Relaxed structures from a DFT study of gaseous ZrCl4(CO); name: carbonyltetrachlorozirconium

They can include metastable forms and fragments. An ion may have rearranged or come apart. Learned potentials proposed many of the starting structures.

The neutral form of ZrCl4(CO) (1 C, 4 Cl, 1 O and 1 Zr atoms, singlet), relaxed in ωB97X-D3(BJ):
7
pbc="F F F"
Zr 0.171 -0.411 0.639
Cl 2.114 -0.666 -0.632
Cl -0.202 1.722 1.517
Cl 0.688 -1.621 2.548
Cl -1.718 -1.539 -0.147
C -0.405 0.961 -1.504
O -0.649 1.554 -2.422

The cation of ZrCl4(CO) (1 C, 4 Cl, 1 O and 1 Zr atoms, charge +1, doublet), relaxed in ωB97X-D3(BJ):
7
pbc="F F F"
Zr -0.131 -0.233 0.614
Cl 2.017 -0.955 -0.31
Cl -0.407 1.77 1.645
Cl 1.201 -1.672 2.044
Cl -2.079 -1.287 0.124
C -0.259 0.924 -1.571
O -0.343 1.453 -2.546

The anion of ZrCl4(CO) (1 C, 4 Cl, 1 O and 1 Zr atoms, charge -1, doublet), relaxed in ωB97X-D3(BJ):
7
pbc="F F F"
Zr 0.118 -0.23 0.5
Cl 2.332 -0.106 -0.483
Cl -0.12 1.737 1.86
Cl 0.715 -1.971 2.097
Cl -2.124 -1.08 0.129
C -0.354 0.68 -1.507
O -0.568 0.97 -2.597

The cation of ZrCl3(CO) (1 C, 3 Cl, 1 O and 1 Zr atoms, charge +1, singlet), relaxed in ωB97X-D3(BJ):
6
pbc="F F F"
Zr 0.465 0.611 0.128
Cl 1.371 0.914 -1.927
Cl 1.858 -0.204 1.719
Cl -1.008 2.195 0.808
C -1.011 -1.322 -0.273
O -1.675 -2.194 -0.456

The anion of ZrCl3(CO) (1 C, 3 Cl, 1 O and 1 Zr atoms, charge -1, triplet), relaxed in ωB97X-D3(BJ):
6
pbc="F F F"
Zr 0.302 0.42 0.095
Cl 1.406 0.977 -1.999
Cl 1.909 -0.194 1.813
Cl -1.155 2.219 0.842
C -0.893 -1.24 -0.27
O -1.568 -2.181 -0.48
